Relaxed surfaces of LuBaLa3Si3O13 (P63)

Miller indices refer to the conventional cell with roughly a = 9.7 Å, c = 7.2 Å. A slab's termination, or an adsorbate's site, needn't be the most stable one. Unless it was free, the lattice is the bulk crystal's, which may come from another functional.

A (0001) slab (4 Ba, 12 La, 4 Lu, 52 O and 12 Si atoms), relaxed in r2SCAN with the first 34 atoms held:
84
Lattice="9.6783 0 0 -4.8392 8.3817 0 0 0 30.2088" pbc="T T F"
O 0 0 12.98
O 0.788 4.103 12.983
O -1.68 5.648 12.983
O 0.892 7.013 12.983
Si 5.966 0.216 13.273
La -1.048 2.02 13.326
Si 2.043 3.106 13.273
Si 6.508 5.059 13.273
La 3.614 6.464 13.326
La -2.566 8.28 13.326
O 4.6 1.034 13.643
O 6.482 3.467 13.643
O 3.435 3.88 13.643
O 7.043 0.432 14.489
O 1.692 2.066 14.489
O 5.783 5.883 14.489
Lu 4.839 2.794 15.11
Ba 0 5.588 15.099
O -0.73 3.008 15.579
O 2.599 6.246 15.579
O -1.869 7.51 15.579
O 0 0 16.579
O 3.947 1.369 16.583
O 6.519 2.734 16.583
O 4.051 4.279 16.583
La 7.405 0.102 16.925
La 1.225 1.917 16.925
Si -1.669 3.323 16.873
Si 2.796 5.275 16.873
La 5.887 6.362 16.925
Si -1.127 8.165 16.873
O 1.404 4.501 17.242
O -1.643 4.915 17.242
O 0.239 7.347 17.242
Ba 0 5.588 7.868
O -0.438 3.083 8.465
O 2.388 6.461 8.465
O -1.951 7.219 8.465
O 3.609 1.242 9.432
O 6.798 2.505 9.432
O 4.11 4.635 9.432
O 0 0 9.5
Si -1.495 3.275 9.695
Si 2.75 5.45 9.695
Si -1.256 8.039 9.695
La 7.387 0.155 9.772
La 1.279 1.907 9.772
La 5.851 6.32 9.772
O 1.425 4.546 10.036
O -1.615 4.875 10.036
O 0.19 7.343 10.036
O -0.768 2.575 11.01
O 2.993 6.429 11.01
O -2.225 7.759 11.01
Ba 4.839 2.794 11.177
Lu 0 5.588 11.464
O 6.731 0.894 12.013
O 2.248 2.105 12.013
O 5.539 5.382 12.013
O -0.976 2.487 18.12
O 3.173 6.293 18.12
O -2.198 7.983 18.12
Ba 4.839 2.794 18.597
Lu 0 5.588 18.769
O 6.63 0.964 19.242
O 2.359 2.158 19.242
O 5.528 5.259 19.242
O 0 0 19.88
O 0.711 4.025 20.187
O -1.709 5.753 20.187
O 0.997 6.985 20.187
La -1.008 1.976 20.412
La 3.632 6.521 20.412
La -2.624 8.267 20.412
Si 6.077 0.151 20.543
Si 1.932 3.044 20.543
Si 6.509 5.187 20.543
O 4.707 0.962 21.1
O 6.492 3.595 21.1
O 3.319 3.825 21.1
O 7.294 0.309 21.614
O 1.459 1.911 21.614
O 5.764 6.162 21.614
Lu 4.839 2.794 22.015

A (10-10) slab (4 Ba, 12 La, 4 Lu, 52 O and 12 Si atoms), relaxed in r2SCAN:
84
Lattice="7.1989 0 0 0 9.6783 0 0 0 34.0113" pbc="T T F"
O 6.143 7.484 8.45
O 2.17 1.24 9.078
O 1.684 4.112 9.057
Si 5.282 6.864 9.624
Ba 7.097 9.569 9.615
O 4.052 5.792 9.705
Si 1.853 2.708 9.779
O 4.698 8.24 10.445
Lu 3.614 0.454 10.508
La 1.753 5.849 10.617
O 6.351 6.021 10.64
O 0.54 2.525 10.749
O 3.196 2.75 10.815
La 5.482 3.843 10.943
O 5.409 1.129 11.424
O 0.484 8.044 11.68
O 2.289 0.241 12.067
O 2.841 7.327 12.501
Si 1.713 8.496 12.625
O 1.439 4.845 12.673
La 5.364 7.148 12.723
O 5.001 4.805 12.854
La 1.874 2.622 12.98
Si 5.534 1.209 13.056
O 6.736 2.222 13.467
O 4.187 1.902 13.654
O 5.763 9.451 13.799
O 1.349 8.638 14.206
La 1.824 6.052 14.673
La 5.433 3.799 14.902
O 6.557 6.478 14.865
O 4.062 7.084 14.978
O 2.953 3.875 15.263
Ba 3.599 9.669 15.549
O 1.511 1.656 15.601
Lu 0.001 9.674 15.61
O 0.472 4.105 15.849
Si 5.371 6.872 15.927
Si 1.764 3.168 16.148
O 5.746 1.618 16.281
O 5.752 8.267 16.686
O 5.084 5.614 16.922
O 1.485 8.903 17.09
O 2.153 6.25 17.325
O 2.146 3.221 17.73
Si 5.364 1.671 17.863
Si 1.772 7.646 18.084
O 4.072 0.734 18.162
O 5.111 3.183 18.41
Lu 3.6 4.843 18.401
Ba -0.001 4.849 18.462
O 6.552 0.964 18.748
O 0.462 7.433 19.033
La 1.833 1.04 19.11
O 2.957 8.04 19.147
La 5.424 8.466 19.338
O 4.948 5.879 19.805
O 2.163 5.067 20.212
O 0.588 2.937 20.358
O 3.136 2.617 20.544
La 5.473 2.218 21.031
Si 1.934 3.63 20.956
O 1.402 0.034 21.157
La 1.764 7.369 21.288
O 5.039 9.672 21.338
Si 5.313 6.021 21.386
O 6.441 7.191 21.51
O 5.889 4.598 21.944
O 4.083 6.474 22.331
O 1.81 3.711 22.588
La 1.883 0.996 23.068
O 6.796 2.089 23.196
O 4.139 2.314 23.262
O 2.751 8.496 23.371
La 5.352 8.669 23.394
Lu 0.015 4.385 23.503
O 1.098 6.277 23.566
Si 5.453 2.131 24.232
O 0.453 8.726 24.307
Ba 3.498 4.949 24.397
Si 1.683 7.654 24.387
O 5.769 3.599 24.933
O 5.283 0.727 24.954
O 2.543 7.034 25.561

A (0001) slab (4 Ba, 12 La, 4 Lu, 52 O and 12 Si atoms), relaxed in r2SCAN with the first 34 atoms held:
84
Lattice="9.6783 0 0 -4.8392 8.3817 0 0 0 29.5883" pbc="T T F"
O 0 0 12.98
O 0.788 4.103 12.983
O -1.68 5.648 12.983
O 0.892 7.013 12.983
Si 5.966 0.216 13.273
La -1.048 2.02 13.326
Si 2.043 3.106 13.273
Si 6.508 5.059 13.273
La 3.614 6.464 13.326
La -2.566 8.28 13.326
O 4.6 1.034 13.643
O 6.482 3.467 13.643
O 3.435 3.88 13.643
O 7.043 0.432 14.489
O 1.692 2.066 14.489
O 5.783 5.883 14.489
Lu 4.839 2.794 15.11
Ba 0 5.588 15.099
O -0.73 3.008 15.579
O 2.599 6.246 15.579
O -1.869 7.51 15.579
O 0 0 16.579
O 3.947 1.369 16.583
O 6.519 2.734 16.583
O 4.051 4.279 16.583
La 7.405 0.102 16.925
La 1.225 1.917 16.925
Si -1.669 3.323 16.873
Si 2.796 5.275 16.873
La 5.887 6.362 16.925
Si -1.127 8.165 16.873
O 1.404 4.501 17.242
O -1.643 4.915 17.242
O 0.239 7.347 17.242
Ba 0 5.588 7.774
Lu 4.839 2.794 8.115
O -0.493 3.101 8.364
O 2.4 6.404 8.364
O -1.907 7.258 8.364
O 3.865 1.288 9.158
O 6.631 2.703 9.158
O 4.022 4.391 9.158
O 0 0 9.432
Si -1.552 3.323 9.564
Si 2.737 5.376 9.564
Si -1.185 8.064 9.564
La 7.436 0.083 9.83
La 1.193 1.9 9.83
La 5.888 6.399 9.83
O 1.423 4.525 10.001
O -1.632 4.887 10.001
O 0.209 7.352 10.001
O -0.98 2.419 10.803
O 3.234 6.324 10.803
O -2.254 8.021 10.803
Ba 4.839 2.794 11.582
Lu 0 5.588 11.568
O 6.667 0.86 11.928
O 2.25 2.178 11.928
O 5.6 5.344 11.928
O -0.969 2.388 17.998
O 3.255 6.348 17.998
O -2.286 8.027 17.998
Lu 0 5.588 18.813
Ba 4.839 2.794 18.991
O 6.666 0.837 19.105
O 2.231 2.191 19.105
O 5.621 5.354 19.105
O 0 0 19.786
O 0.421 3.915 20.021
O -1.659 6.06 20.021
O 1.238 6.788 20.021
Si 1.8 3.143 20.393
Si -3.018 5.251 20.393
Si 1.218 8.369 20.393
La -1.113 1.981 20.481
La 3.68 6.427 20.481
La -2.567 8.355 20.481
O 4.588 0.578 20.678
O 6.884 3.684 20.678
O 3.046 4.12 20.678
O 7.272 0.148 21.475
O 1.332 2.01 21.475
O 5.914 6.223 21.475

A (10-12) slab (8 Ba, 24 La, 8 Lu, 104 O and 24 Si atoms), relaxed in r2SCAN with the first 81 atoms held:
168
Lattice="9.6783 0 0 0 18.2437 0 0 0 30.3764" pbc="T T F"
O 1.404 9.248 12.146
O 6.519 7.363 12.238
O 3.147 11.249 12.208
Si 8.01 8.019 12.272
O 0.943 1.73 12.379
Si 6.882 16.942 12.357
O 8.274 17.799 12.391
O 1.643 17.419 12.554
O 2.97 3.654 12.738
O 3.947 6.109 12.776
La 3.791 15.964 12.834
La 1.225 6.748 12.874
Ba 4.839 1.699 13.055
Lu 0 10.825 13.066
O 7.438 2.493 13.237
O 0 4.85 13.313
O 4.839 13.972 13.313
Si 1.127 14.286 13.497
O 9.44 15.184 13.514
La 7.405 5.08 13.591
O 5.569 10.813 13.581
Si 3.712 4.767 13.668
O 8.735 7.741 13.714
La 7.112 14.015 13.671
O 0.892 12.715 13.856
O 6.531 16.466 13.885
Ba 4.839 8.253 14.158
Lu 0 17.38 14.168
O 5.078 4.161 14.33
La 1.048 3.131 14.428
O 7.998 11.461 14.395
La 3.614 12.346 14.388
O 2.204 14.965 14.53
O 4.11 17.761 14.515
Si 7.635 2.111 14.809
O 8.89 1.082 14.935
O 2.635 5.049 14.871
O 2.24 7.838 14.859
Si 6.508 11.035 14.894
O 0.788 10.041 15.005
O 3.196 1.926 15.29
O 6.709 6.677 15.358
O 6.244 1.546 15.453
O 7.986 3.547 15.516
O 1.68 17.905 15.545
Si 3.171 0.317 15.579
Si 2.043 9.24 15.664
O 3.435 10.097 15.698
O 5.783 12.272 15.686
O 6.482 9.717 15.862
O 7.809 14.196 16.046
La 8.63 8.262 16.141
O 8.786 16.651 16.083
La 6.064 17.291 16.182
Lu 4.839 3.123 16.373
Ba 0 12.241 16.363
O 2.599 13.035 16.544
O 0 6.27 16.621
O 4.839 15.392 16.621
Si 5.966 6.585 16.805
O 4.6 7.482 16.821
O 0.73 3.112 16.889
La 2.566 15.622 16.898
O 3.896 0.04 17.022
La 2.273 6.313 16.979
Si 8.551 15.309 16.975
O 5.731 5.014 17.164
O 1.692 8.765 17.192
Ba 0 0.552 17.465
Lu 4.839 9.678 17.475
O 0.239 14.703 17.638
O 3.159 3.76 17.702
La 8.453 4.645 17.695
La 5.887 13.673 17.735
O 7.043 7.263 17.837
O 8.949 10.06 17.822
Si 2.796 12.654 18.116
O 7.079 0.137 18.166
Si 1.669 3.333 18.201
O 4.051 11.624 18.242
O 7.474 15.591 18.178
O 4.735 14.999 8.139
O 3.534 17.406 8.444
O 1.841 4.812 8.571
O 0.695 7.118 8.661
O 6.941 4.244 8.754
O 3.505 7.068 8.849
Si 3.58 15.844 8.897
Si 2.077 6.359 9.022
O 2.227 14.981 9.13
La 8.858 5.299 9.49
Ba 0.01 9.371 9.577
O 7.657 11.223 9.633
O 8.589 13.749 9.614
La 6.149 14.265 9.693
Lu 4.622 0.112 9.933
O 2.386 10.381 9.911
Si 6.077 3.782 10.039
O 5.806 2.12 10.139
O 4.761 12.58 10.223
O 0.508 0.249 10.332
O 0.082 3.436 10.282
O 4.662 4.566 10.257
La 2.483 12.793 10.252
La 2.376 3.506 10.359
O 4.267 16.074 10.447
Si 8.452 12.381 10.458
Ba 0.15 15.893 10.522
O 2.152 6.103 10.735
Lu 4.375 6.714 10.745
O 3.042 0.931 11.025
La 8.432 1.854 11.135
O 0.192 11.847 11.071
O 8.939 7.2 11.192
La 5.839 10.802 11.193
O 7.095 4.218 11.278
Si 2.731 9.872 11.412
Si 1.539 0.469 11.548
O 4.019 8.85 11.456
O 7.075 15.573 11.518
O 7.419 12.661 11.731
O 5.693 17.865 11.765
O 8.054 9.624 11.997
O 1.9 14.385 12.057
O 5.555 2.355 18.37
O 8.069 12.382 18.739
O 1.745 17.237 18.687
O 3.177 14.115 18.781
O 6.47 10.191 18.894
O 1.431 12.163 18.917
Si 6.748 1.473 19.022
O 0.956 4.565 18.998
Si 8.003 10.757 18.953
O 8.168 2.318 19.12
O 1.644 2.059 19.269
O 3.722 9.105 19.269
La 3.803 0.439 19.357
O 3.166 6.419 19.427
La 1.199 9.543 19.382
O 4.847 16.689 19.531
O 0.113 7.548 19.554
Lu 9.588 13.808 19.593
O 7.656 5.24 19.836
Ba 5.083 4.623 19.936
O 5.501 13.589 20.15
Si 3.714 7.764 20.211
La 7.531 7.772 20.163
Si 1.209 17.058 20.238
O 8.627 10.182 20.348
La 7.079 16.799 20.255
O 6.216 0.881 20.439
O 1.001 15.466 20.519
O 9.557 18.028 20.468
Lu 9.602 2.038 20.586
O 5.216 7.515 20.758
O 7.982 14.422 20.848
La 3.734 15.274 20.798
La 1.067 6.11 20.897
Ba 5.159 11.057 20.957
O 2.522 17.553 21.083
O 2.469 8.068 21.242
Si 6.524 13.943 21.437
Si 7.936 4.863 21.461
O 9.268 3.85 21.554
O 8.549 6.341 21.892
O 5.847 15.398 21.884
O 6.566 4.305 21.993
O 6.417 12.672 22.37

A (10-11) slab (4 Ba, 12 La, 4 Lu, 52 O and 12 Si atoms), relaxed in r2SCAN with the first 38 atoms held:
84
Lattice="9.6783 0 0 4.8392 11.0488 0 0 0 27.769" pbc="T T F"
Si 7.635 1.152 11.676
O 7.986 2.734 11.921
O 4.6 6.88 11.989
O 11.37 8.214 11.959
Lu 4.839 9.17 11.955
O 8.89 0.208 12.105
O 3.196 1.12 12.191
O 9.678 5.663 12.16
Si 5.966 6.018 12.242
O 8.949 9.639 12.172
O 6.244 0.806 12.461
La 11.951 5.811 12.489
Lu 4.839 2.586 12.866
Si 8.01 10.72 12.948
O 7.043 6.975 13.024
O 5.731 4.627 13.054
O 6.519 10.084 13.112
O 10.408 2.73 13.361
La 8.453 4.434 13.672
O 3.159 3.591 13.944
La 10.903 9.688 13.903
O 13.625 9.049 14.001
O 8.735 10.887 14.408
Si 1.669 3.334 14.547
Ba 9.678 0.46 14.678
O 2.97 6.695 14.7
O 10.622 4.751 14.933
O 9.678 8.008 14.891
O 5.627 2.419 14.951
La 7.405 8.311 15.086
Si 3.712 8.035 15.254
O 7.079 0.273 15.471
O 7.438 5.736 15.523
O 8.274 2.68 15.596
Ba 4.839 4.924 15.588
Si 6.882 1.852 15.82
O 1.643 2.367 15.865
O 5.078 7.656 16.067
O 5.46 9.289 8.107
La 8.937 0.088 8.732
O 4.954 4.236 8.818
O 8.081 9.295 8.969
Ba 4.704 6.777 9.09
O 9.33 2.351 9.203
O 3.129 2.208 9.273
Si 6.55 9.497 9.294
O 10.502 8.746 9.591
La 7.255 3.536 9.775
Ba 4.7 0.108 9.905
Si 4.06 3.383 9.868
O 6.072 10.954 9.961
O 7.255 0.971 10.079
O 12.098 6.663 10.081
O 13.144 9.139 10.178
Si 11.785 8.223 10.372
O 6.306 8.426 10.527
La 1.33 2.201 10.844
O 5.288 2.707 10.76
O 6.777 5.63 10.836
La 8.698 7.623 10.948
O 3.111 4.042 11.046
La 10.717 6.666 16.383
O 12.404 8.592 16.453
O 6.461 10.217 16.465
La 3.644 0.864 16.753
Si 7.677 5.746 17.168
Lu 9.786 2.87 17.317
O 6.494 1.901 17.448
O 8.595 7.027 17.42
O 9.354 0.758 17.575
O 4.031 3.441 17.615
O 9.901 10.412 17.622
O 8.178 4.338 17.841
O 3.152 6.027 17.794
La 11.988 10.529 17.781
Si 5.779 10.738 17.883
O 6.193 5.877 17.957
Lu 4.735 7.437 18.094
O 11.199 4.086 18.404
O 2.098 0.582 18.541
Si 3.068 4.503 18.489
O 4.981 9.476 18.612
La 5.943 3.665 18.932
O 4.031 4.605 19.81
